Relaxed point defects in Lu4Al2O9 (P21/c)

Each is one defect in a periodic cell, named by the atoms that it adds and removes. Nearby atoms may have rearranged, and its site needn't be the most stable one. Unless it was free, the lattice is the bulk crystal's, which may come from another functional.

O in place of one Al atom (Al15Lu32O73, charge -5), loosely relaxed in r2SCAN:
120
Lattice="-3.771 0 -10.4971 7.1852 -10.2669 0.005 -7.1852 -10.2669 -0.005" pbc="T T T"
O -4.373 -13.002 -10.269
O -4.379 -2.628 -10.248
O -1.306 -13.005 -10.003
O -8.484 -12.903 -10.029
Lu -6.414 -11.586 -9.873
Lu 0.793 -11.44 -9.687
Lu -2.905 -11.484 -9.609
O -1.079 -10.263 -9.553
O -8.063 -10.252 -9.376
O -1.062 -7.494 -9.446
Al 0.558 -6.85 -9.366
Lu -2.844 -1.125 -9.429
O -4.726 -10.169 -9.328
O 2.551 -10.102 -9.301
Al -6.589 -6.845 -9.34
O -8.193 -7.505 -9.204
Al -2.655 -6.866 -9.213
Al -2.628 -17.13 -9.073
O -6.513 -15.424 -8.917
O -2.79 -15.429 -8.888
O -6.503 -5.17 -8.937
O -2.724 -5.169 -8.924
Lu -4.582 -4.094 -8.468
Lu -4.614 -14.344 -8.368
Lu -1.038 -14.17 -8.15
Lu -1.11 -3.88 -8.151
O 0.999 -12.942 -8.053
O -6.26 -12.823 -8.017
O -6.005 -7.662 -7.915
O 1.033 -7.727 -7.924
O -3.147 -12.843 -7.814
O -3.093 -2.704 -7.836
Lu -0.995 -8.977 -7.704
O -3.008 -7.684 -7.683
O -2.999 -18.012 -7.616
Lu -8.14 -9.028 -7.521
Lu -4.628 -9.196 -7.301
O 0.48 -10.39 -7.249
O -2.534 -0.134 -7.208
Lu 2.529 -9.31 -7.133
O -2.726 -10.308 -6.95
O -6.443 -10.291 -6.783
O -0.927 -12.633 -6.474
Al -6.699 -11.976 -6.525
Al 0.871 -11.972 -6.535
O -1.06 -15.456 -6.363
Al -2.535 -11.961 -6.433
O -1.071 -5.159 -6.363
O -4.56 -5.037 -6.374
O -1.133 -2.348 -6.386
Al -2.933 -1.68 -6.369
O -4.607 -15.227 -6.336
O 2.553 -11.345 -6.243
Lu 0.901 -6.424 -6.064
Lu -6.377 -6.347 -6.086
Lu -2.804 -6.421 -5.87
O -0.745 -7.897 -5.711
O -0.772 -18.146 -5.649
Lu -2.926 -16.888 -5.636
O -4.893 -7.836 -5.453
O 2.415 -7.772 -5.544
O -6.124 -12.606 -5.006
O 0.941 -12.801 -4.92
O -3.01 -12.603 -4.876
Lu -0.986 -14.046 -4.653
O -2.97 -2.445 -4.689
Lu -0.997 -3.736 -4.617
Lu 2.532 -14.155 -4.353
Lu -4.659 -14.119 -4.371
O 0.792 -15.561 -4.102
Al -1.118 -8.535 -4.127
O -2.726 -7.839 -4.104
O 0.734 -5.178 -4.083
O -2.751 -5.08 -4.065
Al -1.079 -18.771 -4.027
O -2.812 -15.242 -4.036
O -8.223 -10.252 -3.879
Al -4.356 -8.444 -3.92
O -2.552 -17.927 -3.752
O -1.017 -10.228 -3.762
O -4.471 -10.144 -3.717
Lu 0.859 -11.387 -3.151
Lu -6.31 -11.19 -3.147
Lu -2.78 -11.454 -2.985
Lu 4.536 -11.386 -2.956
O 2.709 -10.361 -2.994
O -0.879 -12.769 -2.817
O -0.087 -18.284 -2.687
O -0.643 -7.695 -2.657
O -0.657 -2.495 -2.747
O -4.802 -12.641 -2.603
O 1.942 -13.147 -2.447
O -4.599 -7.607 -2.406
Lu -2.674 -6.317 -2.258
Lu -2.932 -16.528 -2.191
O 2.452 -7.445 -2.05
Lu 0.865 -16.447 -2.041
Lu 0.798 -6.164 -2.016
O -0.967 -15.335 -1.613
O 2.554 -4.867 -1.603
O -1.062 -4.998 -1.492
O 2.81 -15.435 -1.38
Al -1.121 -13.646 -1.316
O 4.383 -12.933 -1.254
Al -1.158 -3.288 -1.266
O -2.739 -12.987 -1.15
O -2.747 -10.198 -1.185
Al 2.821 -13.714 -1.066
Al -4.401 -13.505 -1.137
O 0.729 -10.429 -1.109
O -6.187 -10.339 -1.057
O 4.696 -10.224 -1.085
Lu 2.688 -9.271 -1.119
Lu -0.898 -9.005 -0.814
Lu -0.767 -19.222 -0.743
Lu -4.492 -8.882 -0.584
O -2.546 -7.551 -0.416
O 4.957 -7.373 -0.404
O 0.718 -17.742 -0.155
O 0.244 -7.355 -0.102

O in place of one Al atom (Al15Lu32O73, charge +2, atomic moments summing to 0.9 μB), loosely relaxed in r2SCAN:
120
Lattice="-3.771 0 -10.4971 7.1852 -10.2669 0.005 -7.1852 -10.2669 -0.005" pbc="T T T"
O -4.458 -12.966 -10.325
O -4.303 -2.747 -10.282
O -1.328 -13.007 -10.083
Lu -6.371 -11.617 -9.893
Lu 0.708 -11.567 -9.858
O -8.33 -12.643 -9.784
Lu -2.903 -11.5 -9.65
Lu -2.987 -1.205 -9.564
O -1.04 -10.322 -9.36
O -4.676 -10.157 -9.359
O -8.186 -10.359 -9.338
O 2.442 -10.154 -9.347
O -8.233 -7.632 -9.295
O -1.05 -7.562 -9.317
Al -6.634 -6.894 -9.342
Al 0.56 -6.874 -9.343
Al -2.652 -17.197 -9.177
Al -2.649 -6.866 -9.184
O -2.752 -15.49 -8.956
O -2.718 -5.15 -8.974
O -6.515 -15.462 -8.891
O -6.515 -5.211 -8.918
Lu -4.586 -14.372 -8.471
Lu -4.598 -4.104 -8.432
Lu -1.073 -14.217 -8.23
Lu -1.048 -3.93 -8.184
O 0.951 -12.878 -8.083
O -6.123 -12.862 -8.009
O -3.141 -12.867 -7.858
O -6.094 -7.734 -7.908
O 1.085 -7.736 -7.917
O -3.201 -2.589 -7.786
O -3.042 -18.018 -7.673
O -3.044 -7.706 -7.69
Lu -8.151 -9.096 -7.503
Lu -1.002 -9.075 -7.539
Lu -4.64 -9.224 -7.308
Lu 2.516 -9.225 -7.271
O -6.468 -10.33 -6.775
O -2.739 -10.327 -6.816
O 0.683 -10.344 -6.833
O 4.449 -10.332 -6.836
Al 0.586 -12.043 -6.574
Al -6.554 -12.034 -6.527
O -1.049 -15.475 -6.403
O -4.531 -15.348 -6.432
O -1.025 -12.715 -6.432
Al -2.63 -12.014 -6.413
O -1.072 -5.183 -6.392
O -4.541 -5.056 -6.382
O -0.991 -2.428 -6.425
Al -2.61 -1.74 -6.383
Lu 0.813 -6.379 -6.152
Lu -6.331 -6.373 -6.121
Lu -2.782 -16.754 -5.9
Lu -2.823 -6.472 -5.855
O -0.758 -18.138 -5.678
O -0.802 -7.845 -5.701
O -4.895 -7.886 -5.44
O 2.25 -7.859 -5.431
O 1.132 -12.652 -5.036
O -6.027 -12.637 -4.96
O -3.044 -12.645 -4.815
O -2.99 -2.376 -4.798
Lu -4.584 -14.239 -4.566
Lu -0.939 -14.093 -4.636
Lu -0.968 -3.818 -4.61
Lu 2.585 -14.159 -4.397
O 0.782 -5.23 -4.156
Al -1.127 -18.795 -4.109
O -2.744 -18.132 -4.08
O 0.778 -15.476 -4.111
O -2.715 -15.35 -4.11
Al -1.136 -8.521 -4.131
O -2.722 -5.076 -4.094
O -2.756 -7.872 -4.005
Al -4.379 -8.518 -3.91
Al 2.803 -8.434 -3.894
O -0.987 -10.214 -3.779
O -8.183 -10.196 -3.651
O -4.496 -10.227 -3.594
O 2.697 -10.123 -3.578
Lu 0.899 -11.292 -3.191
Lu -6.382 -11.273 -3.148
Lu -2.676 -11.347 -3.056
Lu 4.378 -11.45 -2.942
O -0.763 -12.764 -2.819
O -0.737 -2.518 -2.803
O -0.643 -17.912 -2.669
O -0.568 -7.723 -2.687
O 2.344 -12.787 -2.59
O -5.091 -13.215 -2.515
O -4.768 -7.67 -2.42
O 2.517 -7.51 -2.399
Lu -2.556 -16.671 -2.342
Lu -2.741 -6.316 -2.274
Lu 0.846 -16.421 -2.05
Lu 0.735 -6.193 -2.117
O 2.751 -4.947 -1.751
O -1.013 -15.315 -1.578
O 2.735 -15.327 -1.59
O -1.032 -5.056 -1.602
O -4.565 -13.871 -1.43
Al -1.199 -13.628 -1.354
O -2.823 -12.866 -1.34
Al -1.108 -3.357 -1.303
Al 2.856 -13.646 -1.155
O 4.468 -12.951 -1.17
O -2.705 -10.199 -1.169
O -6.278 -10.372 -1.109
O 0.915 -10.331 -1.136
O 4.419 -10.179 -1.14
Lu -0.884 -19.293 -0.83
Lu -0.856 -9.002 -0.805
Lu -4.527 -8.97 -0.64
Lu 2.652 -8.935 -0.637
O -2.49 -7.528 -0.437
O 4.728 -7.492 -0.429
O 0.595 -17.811 -0.222
O 0.577 -7.466 -0.229

O in place of one Al atom (Al15Lu32O73, charge -2, atomic moments summing to 0.9 μB), loosely relaxed in r2SCAN:
120
Lattice="-3.771 0 -10.4971 7.1852 -10.2669 0.005 -7.1852 -10.2669 -0.005" pbc="T T T"
O -4.413 -13.044 -10.297
O -4.472 -2.743 -10.217
O -1.28 -13.029 -10.096
Lu -6.515 -11.703 -9.983
Lu 0.8 -11.618 -9.889
O -8.292 -12.889 -9.808
Lu -2.804 -1.362 -9.847
Lu -2.921 -11.546 -9.675
O -8.228 -10.262 -9.38
O 2.525 -10.202 -9.382
O -1.025 -10.367 -9.315
O -4.648 -10.17 -9.347
O -8.223 -7.525 -9.297
Al -6.61 -6.86 -9.318
Al 0.582 -6.909 -9.314
Al -2.653 -17.161 -9.159
O -1.041 -7.567 -9.243
Al -2.655 -6.898 -9.144
O -2.751 -15.466 -8.885
O -6.484 -5.191 -8.869
O -2.768 -5.194 -8.918
O -6.458 -15.525 -8.793
Lu -4.581 -14.354 -8.385
Lu -4.585 -4.061 -8.402
Lu -1.064 -14.184 -8.201
Lu -1.036 -3.953 -8.227
O 0.923 -12.875 -8.051
O -6.107 -12.851 -8.024
O 1.121 -7.801 -7.923
O -6.083 -7.748 -7.907
O -3.113 -12.846 -7.824
O -3.189 -2.52 -7.838
O -3.026 -18.029 -7.684
O -3.045 -7.752 -7.66
Lu -8.162 -9.107 -7.529
Lu -0.986 -9.117 -7.501
Lu -4.645 -9.264 -7.303
Lu 2.577 -9.281 -7.313
O 0.717 -10.347 -6.794
O -6.474 -10.349 -6.723
O -2.747 -10.334 -6.721
O 4.502 -10.29 -6.7
Al -6.535 -12.07 -6.526
Al 0.587 -12.042 -6.549
O -0.979 -2.451 -6.453
O -1.002 -15.462 -6.435
O -1.032 -12.683 -6.383
O -1.077 -5.229 -6.397
O -4.525 -5.059 -6.37
Al -2.587 -1.732 -6.411
O -4.514 -15.334 -6.33
Al -2.661 -12.033 -6.332
Lu 0.856 -6.365 -6.151
Lu -6.33 -6.372 -6.126
Lu -2.785 -16.718 -5.889
Lu -2.802 -6.477 -5.857
O -0.779 -18.111 -5.685
O -0.756 -7.875 -5.677
O 2.286 -7.884 -5.465
O -4.904 -7.879 -5.44
O 1.169 -12.684 -5.052
O -6.019 -12.696 -4.971
O -2.989 -2.424 -4.851
O -3.057 -12.677 -4.74
Lu -0.897 -14.092 -4.618
Lu -0.942 -3.833 -4.635
Lu 2.61 -14.179 -4.387
O -2.564 -15.369 -4.179
Lu -4.564 -14.318 -4.16
O 0.703 -5.266 -4.185
Al -1.164 -18.759 -4.109
O 0.811 -15.502 -4.121
Al -1.113 -8.512 -4.089
O -2.71 -5.091 -4.095
O -2.773 -18.082 -4.028
O -2.74 -7.865 -4.045
Al -4.361 -8.495 -3.911
Al 2.813 -8.525 -3.937
O 2.736 -10.238 -3.769
O -8.265 -10.183 -3.75
O -4.48 -10.202 -3.672
O -0.95 -10.198 -3.709
Lu -6.388 -11.189 -3.294
Lu 0.922 -11.309 -3.19
Lu 4.403 -11.481 -2.989
Lu -2.685 -11.378 -2.977
O -0.796 -2.453 -2.897
O -0.648 -12.808 -2.847
O -0.551 -17.976 -2.681
O 2.375 -12.806 -2.596
O -0.629 -7.677 -2.639
O -5.182 -12.835 -2.416
O 2.362 -7.818 -2.407
O -4.725 -7.636 -2.425
Lu -2.704 -16.55 -2.318
Lu -2.649 -6.324 -2.273
O 2.739 -5.146 -2.249
Lu 0.824 -16.418 -2.06
Lu 0.869 -6.156 -2.096
O -1.02 -15.302 -1.602
O 2.759 -15.341 -1.59
O -0.978 -5.028 -1.637
Al -1.22 -13.594 -1.367
O -2.752 -12.78 -1.378
Al -0.984 -3.322 -1.356
O 1.232 -2.889 -1.325
Al 2.911 -13.665 -1.169
O 4.515 -12.977 -1.23
O -6.266 -10.269 -1.218
O 4.426 -10.2 -1.156
O -2.747 -10.088 -1.174
O 0.935 -10.369 -1.13
Lu -0.87 -19.275 -0.831
Lu -0.852 -9.007 -0.803
Lu 2.666 -8.953 -0.585
Lu -4.511 -8.91 -0.619
O -2.434 -7.473 -0.396
O 4.683 -7.501 -0.427
O 0.554 -17.744 -0.193
O 0.609 -7.503 -0.189

O in place of one Al atom (Al15Lu32O73, charge -4, atomic moments summing to 0.9 μB), loosely relaxed in r2SCAN:
120
Lattice="-3.771 0 -10.4971 7.1852 -10.2669 0.005 -7.1852 -10.2669 -0.005" pbc="T T T"
O -4.378 -2.644 -10.257
O -4.373 -13.013 -10.248
O -8.486 -12.953 -10.048
O -1.278 -12.989 -10.007
Lu -6.418 -11.573 -9.873
Lu -2.92 -11.496 -9.611
Lu 0.755 -11.398 -9.609
O -1.13 -10.244 -9.523
Lu -2.84 -1.16 -9.474
O -8.089 -10.263 -9.396
O -4.73 -10.173 -9.317
O 2.581 -10.104 -9.311
O -1.024 -7.498 -9.326
Al -6.596 -6.854 -9.342
Al 0.594 -6.868 -9.275
O -8.201 -7.515 -9.221
Al -2.631 -6.881 -9.182
Al -2.637 -17.14 -9.113
O -2.785 -15.443 -8.864
O -6.49 -5.185 -8.928
O -2.706 -5.179 -8.922
O -6.499 -15.465 -8.747
Lu -4.571 -4.101 -8.483
Lu -4.601 -14.332 -8.357
Lu -1.017 -14.16 -8.163
Lu -1.111 -3.869 -8.141
O 1.008 -12.973 -8.048
O -6.268 -12.825 -8.024
O -6.024 -7.69 -7.92
O -3.142 -12.836 -7.801
O 1.095 -7.743 -7.819
O -3.083 -2.695 -7.846
O -3.019 -7.692 -7.66
O -3.021 -18.016 -7.648
Lu -1.01 -9.002 -7.648
Lu -8.117 -9.033 -7.534
O 0.516 -10.439 -7.372
Lu -4.627 -9.211 -7.289
Lu 2.58 -9.377 -7.204
O -2.515 -0.134 -7.19
O -2.726 -10.303 -6.885
O -6.448 -10.305 -6.763
O -0.917 -12.617 -6.479
Al -6.683 -11.997 -6.515
Al 0.88 -11.99 -6.544
O -1.044 -15.444 -6.381
Al -2.535 -11.969 -6.409
O -4.543 -5.032 -6.375
O -1.125 -2.357 -6.366
Al -2.92 -1.686 -6.366
O -4.578 -15.249 -6.314
O 2.557 -11.349 -6.257
O -1.075 -5.155 -6.341
Lu -6.356 -6.336 -6.102
Lu 0.815 -6.31 -6.085
Lu -2.83 -6.42 -5.853
Lu -2.872 -16.75 -5.785
O -0.763 -18.121 -5.658
O -0.723 -7.884 -5.686
O 2.422 -7.773 -5.556
O -4.862 -7.818 -5.467
O -6.099 -12.656 -5.008
O 0.956 -12.789 -4.922
O -2.99 -12.641 -4.858
O -2.962 -2.42 -4.675
Lu -0.963 -14.025 -4.649
Lu -0.999 -3.727 -4.586
Lu -4.62 -14.158 -4.29
Lu 2.539 -14.141 -4.346
Al -1.236 -18.738 -4.083
O 0.798 -15.549 -4.118
O -2.731 -15.286 -4.064
Al -1.104 -8.526 -4.105
O 0.741 -5.207 -4.092
O -2.752 -5.068 -4.059
O -2.828 -18.015 -4.03
O -2.714 -7.82 -4.049
Al -4.337 -8.455 -3.943
O -8.194 -10.172 -3.772
O -4.456 -10.156 -3.77
O -1.01 -10.227 -3.787
Lu -6.289 -11.208 -3.178
Lu 0.858 -11.388 -3.149
Lu -2.767 -11.437 -2.99
O 2.709 -10.367 -2.981
Lu 4.541 -11.378 -2.926
O -0.878 -12.76 -2.817
O -0.637 -2.487 -2.75
O -0.598 -17.965 -2.646
O -4.786 -12.628 -2.594
O -0.592 -7.709 -2.642
O -4.733 -7.64 -2.456
O 1.911 -13.167 -2.438
Lu -2.811 -16.644 -2.266
Lu -2.676 -6.292 -2.247
Lu 0.822 -16.404 -2.051
O 2.523 -7.46 -2.013
Lu 0.851 -6.19 -2.008
O 2.656 -4.869 -1.744
O -0.983 -15.304 -1.576
O -1.027 -5.01 -1.518
O 2.803 -15.448 -1.371
Al -1.118 -13.62 -1.308
O 4.385 -12.975 -1.319
Al -1.152 -3.298 -1.276
Al -4.362 -13.53 -1.159
O -2.75 -10.175 -1.192
Al 2.822 -13.719 -1.072
O -2.726 -12.943 -1.143
O 0.703 -10.45 -1.108
O -6.207 -10.293 -1.12
Lu 2.65 -9.299 -1.096
O 4.656 -10.232 -1.035
Lu -0.806 -19.213 -0.761
Lu -0.899 -8.998 -0.801
Lu -4.508 -8.874 -0.607
O -2.544 -7.535 -0.429
O 4.969 -7.355 -0.317
O 0.718 -17.752 -0.196
O 0.318 -7.39 -0.098

Lu in place of one O atom (Al16Lu33O71, charge +1), loosely relaxed in r2SCAN:
120
Lattice="-3.771 0 -10.4971 7.1852 -10.2669 0.005 -7.1852 -10.2669 -0.005" pbc="T T T"
O -4.23 -2.781 -10.358
O -4.361 -12.95 -10.247
O -1.334 -12.974 -10.08
O -8.456 -13.033 -10.035
Lu -6.415 -11.604 -9.872
Lu 0.74 -11.564 -9.898
O 2.489 -10.255 -9.566
Lu -2.843 -1.232 -9.621
Lu -2.924 -11.481 -9.442
O -8.121 -10.312 -9.405
O -1.001 -10.348 -9.331
O -4.753 -10.17 -9.273
O -8.239 -7.574 -9.274
O -1.025 -7.566 -9.301
Al -6.641 -6.886 -9.337
Al 0.594 -6.861 -9.314
Al -2.654 -17.159 -9.236
Al -2.643 -6.929 -9.135
O -2.803 -15.469 -8.989
O -6.521 -15.419 -9.042
O -6.531 -5.227 -8.89
O -2.738 -5.264 -8.757
Lu -4.585 -4.123 -8.579
Lu -4.63 -14.424 -8.384
Lu -1.11 -14.247 -8.274
O 0.958 -12.975 -8.193
Lu -1.036 -3.99 -8.191
O -6.191 -12.876 -8.052
O -6.072 -7.739 -7.918
O -3.171 -2.67 -7.859
O -3.137 -12.986 -7.776
O 1.103 -7.665 -7.843
O -3.016 -17.928 -7.686
Lu 2.674 -9.15 -7.69
Lu -8.131 -9.075 -7.568
Lu -1.034 -9.054 -7.609
O -2.983 -7.792 -7.626
O 0.733 -10.447 -7.161
Lu -4.67 -9.241 -7.242
O -2.69 -0.14 -7.211
O -2.74 -10.438 -6.981
Al 0.625 -12.143 -6.732
O -6.502 -10.342 -6.739
Al -6.585 -12.058 -6.555
Al -2.625 -1.735 -6.499
O -1.091 -15.442 -6.409
O -0.97 -12.743 -6.443
Al -2.603 -12.077 -6.392
O -4.638 -4.954 -6.432
O -1.019 -2.474 -6.45
O -4.588 -15.43 -6.299
O -1.008 -5.341 -6.342
Lu -6.396 -6.32 -6.151
Lu -2.964 -6.298 -5.959
Lu -2.779 -16.693 -5.866
Lu 0.881 -6.527 -5.854
O -0.814 -18.118 -5.69
O -0.501 -8.317 -5.602
O -4.925 -7.773 -5.476
O 1.246 -12.236 -5.095
Lu 1.044 -9.891 -5.125
O -6.028 -12.675 -5.034
O -3.051 -2.217 -4.879
O -2.969 -12.675 -4.797
Lu -1.031 -14.094 -4.595
Lu -0.952 -3.814 -4.624
Lu 2.55 -14.007 -4.501
Lu -4.62 -14.188 -4.272
O 0.783 -15.357 -4.15
O -2.706 -7.753 -4.22
Al -1.234 -18.714 -4.103
O -2.861 -18.041 -4.056
O -2.689 -15.325 -4.061
O 0.71 -5.115 -4.07
O -2.825 -4.96 -4.134
Al -1.151 -8.493 -3.977
Al -4.32 -8.429 -3.986
O -4.412 -10.142 -3.789
Al 2.634 -8.24 -3.808
O -0.856 -10.191 -3.613
O -8.252 -10.098 -3.578
O 2.505 -10.068 -3.446
Lu -6.29 -11.231 -3.255
Lu 4.391 -11.41 -2.976
Lu -2.811 -11.453 -2.948
O -0.763 -2.442 -2.88
O -0.758 -12.841 -2.779
O -0.656 -17.829 -2.713
Lu 0.842 -11.426 -2.686
O 2.364 -12.881 -2.581
O -4.831 -12.666 -2.576
O -4.689 -7.622 -2.483
O -0.799 -7.638 -2.517
Lu -2.7 -6.268 -2.289
Lu -2.673 -16.566 -2.206
O 2.611 -7.555 -2.155
Lu 0.858 -16.398 -2.083
Lu 0.829 -6.222 -2.125
O 2.679 -4.944 -1.768
O -0.999 -5.016 -1.653
O -0.959 -15.33 -1.494
O 2.752 -15.375 -1.44
Al -1.073 -3.318 -1.384
Al -4.364 -13.596 -1.16
Al -1.132 -13.649 -1.247
O -2.732 -12.966 -1.197
O 4.488 -12.949 -1.188
O -6.195 -10.334 -1.196
O -2.719 -10.189 -1.18
O 4.398 -10.196 -1.171
Al 2.896 -13.687 -1.111
Lu -0.846 -19.32 -0.999
O 0.885 -10.313 -0.905
Lu -0.919 -8.969 -0.71
Lu 2.7 -8.969 -0.58
Lu -4.511 -8.918 -0.648
O -2.535 -7.497 -0.426
O 4.819 -7.544 -0.356
O 0.638 -17.838 -0.273
O 0.522 -7.454 -0.156

Lu in place of one O atom (Al16Lu33O71, charge +3), loosely relaxed in r2SCAN:
120
Lattice="-3.771 0 -10.4971 7.1852 -10.2669 0.005 -7.1852 -10.2669 -0.005" pbc="T T T"
O -4.248 -2.804 -10.381
O -4.331 -12.932 -10.264
O -1.309 -12.938 -10.083
O -8.464 -13.073 -10.049
Lu -6.41 -11.585 -9.864
Lu 0.721 -11.559 -9.939
Lu -2.842 -1.282 -9.753
O 2.529 -10.212 -9.556
Lu -2.909 -11.455 -9.424
O -8.175 -10.34 -9.374
O -0.966 -10.303 -9.319
O -4.749 -10.163 -9.261
O -8.246 -7.582 -9.26
O -1.024 -7.536 -9.27
Al -6.647 -6.878 -9.327
Al 0.616 -6.895 -9.301
Al -2.664 -17.165 -9.237
Al -2.642 -6.896 -9.103
O -2.784 -15.472 -8.975
O -6.49 -15.478 -8.909
O -6.516 -5.221 -8.857
O -2.745 -5.229 -8.734
Lu -4.58 -4.079 -8.548
Lu -4.604 -14.393 -8.413
Lu -1.104 -14.229 -8.28
O 0.954 -12.935 -8.219
Lu -1.021 -3.978 -8.197
O -6.203 -12.878 -8.069
O -6.063 -7.746 -7.924
O -3.219 -2.522 -7.881
O -3.13 -12.964 -7.776
O 1.107 -7.748 -7.827
O -3.086 -17.946 -7.706
Lu 2.678 -9.256 -7.693
Lu -1.048 -9.03 -7.598
O -2.973 -7.78 -7.606
Lu -8.13 -9.093 -7.541
Lu -4.674 -9.237 -7.221
O 0.81 -10.429 -7.087
O -2.723 -10.42 -6.971
O 4.459 -10.289 -6.874
Al 0.648 -12.159 -6.731
O -6.502 -10.358 -6.726
Al -6.595 -12.077 -6.561
O -0.962 -12.71 -6.451
O -1.035 -2.492 -6.453
Al -2.622 -1.715 -6.461
O -1.07 -15.404 -6.415
Al -2.599 -12.063 -6.385
O -4.626 -4.919 -6.424
O -4.57 -15.411 -6.332
O -1.026 -5.329 -6.347
Lu -6.383 -6.296 -6.18
Lu 0.839 -6.415 -6.013
Lu -2.737 -16.655 -5.928
Lu -2.992 -6.291 -5.939
O -0.779 -18.086 -5.719
O -0.461 -8.267 -5.545
O -4.92 -7.752 -5.471
O 1.211 -12.256 -5.072
Lu 0.886 -9.956 -5.056
O -6.047 -12.724 -5.044
O -3.048 -2.254 -4.858
O -2.967 -12.679 -4.797
Lu -1.02 -14.076 -4.596
Lu -0.949 -3.848 -4.609
Lu 2.546 -14.015 -4.478
Lu -4.61 -14.204 -4.309
O -2.833 -18.093 -4.168
O -2.737 -7.747 -4.172
Al -1.187 -18.717 -4.143
O 0.776 -15.357 -4.143
O -2.689 -15.346 -4.09
O 0.759 -5.242 -4.097
O -2.824 -4.976 -4.122
Al -1.213 -8.5 -3.966
Al -4.356 -8.433 -3.974
Al 2.737 -8.364 -3.879
O -4.412 -10.151 -3.804
O -0.826 -10.217 -3.691
O -8.218 -10.088 -3.564
O 2.463 -10.124 -3.536
Lu -6.276 -11.251 -3.283
Lu 4.434 -11.432 -2.986
Lu -2.833 -11.475 -2.937
O -0.758 -2.45 -2.892
O -0.771 -12.828 -2.769
O -0.687 -17.811 -2.732
O 2.353 -12.896 -2.564
O -4.826 -12.705 -2.586
Lu 0.851 -11.463 -2.606
O -0.68 -7.689 -2.551
O -4.724 -7.635 -2.467
O 2.521 -7.592 -2.315
Lu -2.735 -6.275 -2.281
Lu -2.673 -16.572 -2.249
Lu 0.84 -16.392 -2.087
Lu 0.813 -6.169 -2.033
O -1.02 -5.019 -1.699
O 2.706 -4.99 -1.725
O -0.996 -15.335 -1.489
O 2.748 -15.385 -1.428
Al -1.09 -3.328 -1.404
Al -4.346 -13.625 -1.166
Al -1.138 -13.648 -1.243
O -2.733 -12.956 -1.176
O 4.483 -12.945 -1.212
O -6.194 -10.341 -1.225
O -2.706 -10.17 -1.182
O 4.378 -10.178 -1.197
Al 2.898 -13.697 -1.101
Lu -0.845 -19.313 -1.046
O 0.908 -10.275 -0.886
Lu -0.906 -8.944 -0.67
Lu -4.52 -8.915 -0.636
Lu 2.703 -8.904 -0.577
O 4.761 -7.552 -0.381
O -2.524 -7.478 -0.424
O 0.611 -17.841 -0.269
O 0.551 -7.42 -0.141

Lu in place of one O atom (Al16Lu33O71, charge +5), loosely relaxed in r2SCAN:
120
Lattice="-3.771 0 -10.4971 7.1852 -10.2669 0.005 -7.1852 -10.2669 -0.005" pbc="T T T"
O -4.386 -12.956 -10.274
O -4.261 -2.875 -10.328
O -8.433 -12.985 -10.076
O -1.337 -13.023 -10.052
Lu -6.464 -11.634 -9.906
Lu 0.728 -11.615 -9.863
Lu -2.909 -1.29 -9.756
Lu -2.888 -11.52 -9.63
O 2.465 -10.226 -9.46
O -4.702 -10.146 -9.375
O -8.195 -7.55 -9.44
Al -6.572 -6.881 -9.358
O -0.993 -10.355 -9.343
O -8.243 -10.346 -9.343
Al 0.554 -6.835 -9.304
Al -2.651 -17.209 -9.23
O -6.537 -15.389 -9.05
O -1.04 -7.598 -9.137
Al -2.674 -6.944 -9.131
O -2.731 -5.256 -8.765
O -6.466 -5.229 -8.82
O -2.767 -15.591 -8.598
Lu -4.635 -14.337 -8.462
Lu -4.575 -4.092 -8.448
Lu -1.041 -14.164 -8.194
Lu -1.023 -3.935 -8.244
O 0.982 -12.86 -8.067
O -6.208 -12.828 -8.063
O 1.273 -7.555 -7.882
O -3.193 -2.524 -7.892
O -2.972 -18.152 -7.77
O -3.137 -12.877 -7.844
O -6.194 -7.766 -7.835
Lu -8.131 -9.026 -7.654
Lu 2.474 -9.243 -7.573
O -3.195 -7.749 -7.624
Lu -1.09 -9.17 -7.504
Lu -4.705 -9.339 -7.388
O -2.818 -10.356 -6.81
O -6.551 -10.319 -6.759
O 0.71 -10.289 -6.826
O 4.377 -10.327 -6.699
Al -6.623 -12.038 -6.553
Al 0.609 -12.007 -6.564
O -0.952 -15.415 -6.398
O -4.645 -15.224 -6.393
O -1.005 -12.669 -6.44
Al -2.642 -12.044 -6.39
O -0.898 -5.151 -6.385
O -1.044 -2.459 -6.442
Al -2.649 -1.803 -6.432
O -4.517 -5.071 -6.344
Lu -2.843 -16.472 -6.237
Lu -6.313 -6.23 -6.162
Lu 0.883 -6.367 -6.046
Lu -2.636 -6.299 -5.972
O -0.816 -7.838 -5.799
O -1.298 -18.16 -5.582
O 2.652 -7.847 -5.292
O -6.087 -12.687 -5.022
O 1.147 -12.613 -5.027
Lu 4.353 -9.324 -4.891
O -2.986 -12.707 -4.802
O -5.796 -8.039 -4.84
O -3.065 -2.229 -4.802
Lu -0.97 -14.077 -4.607
Lu -0.853 -3.804 -4.586
Lu -4.577 -14.184 -4.366
Lu 2.576 -14.122 -4.399
Al -0.273 -18.689 -4.232
O -2.716 -15.494 -4.181
Al -1.135 -8.568 -4.243
O 0.787 -15.44 -4.132
O -2.763 -7.796 -4.081
O 0.829 -5.225 -4.083
O -2.696 -5.011 -4.125
O -8.183 -10.037 -3.853
Al -4.402 -8.472 -3.81
O -1.11 -10.224 -3.737
O 2.648 -10.041 -3.686
Al 1.965 -8.396 -3.724
O -4.456 -10.174 -3.599
O 0.267 -8 -3.262
Lu -6.29 -11.332 -3.21
Lu 0.822 -11.318 -3.18
Lu -2.783 -11.447 -2.983
O -0.787 -17.864 -2.766
O -0.703 -12.794 -2.817
Lu 4.357 -11.664 -2.789
O -0.813 -2.46 -2.796
O -4.918 -12.815 -2.578
O 2.379 -12.737 -2.558
O 2.759 -7.593 -2.416
O -4.684 -7.599 -2.325
Lu -2.658 -16.487 -2.202
Lu -2.855 -6.191 -2.248
Lu 0.785 -16.416 -2.088
Lu 0.919 -6.136 -2.041
O -0.967 -5.119 -1.735
O 2.637 -15.299 -1.588
O 2.733 -5.043 -1.575
O -0.965 -15.287 -1.521
Al -1.102 -13.589 -1.313
O -2.727 -12.96 -1.256
Al -1.084 -3.438 -1.343
Al -4.335 -13.636 -1.161
O -6.295 -10.317 -1.195
O 4.421 -10.246 -1.174
Al 2.796 -13.649 -1.122
O 4.465 -13.107 -1.113
O 0.952 -10.341 -1.135
O -2.73 -10.187 -1.136
Lu -0.919 -19.268 -0.915
Lu -0.839 -9.087 -0.791
Lu -4.538 -9.018 -0.663
Lu 2.728 -8.911 -0.563
O -2.288 -7.428 -0.462
O 4.673 -7.546 -0.373
O 0.509 -17.75 -0.257
O 0.672 -7.533 -0.248
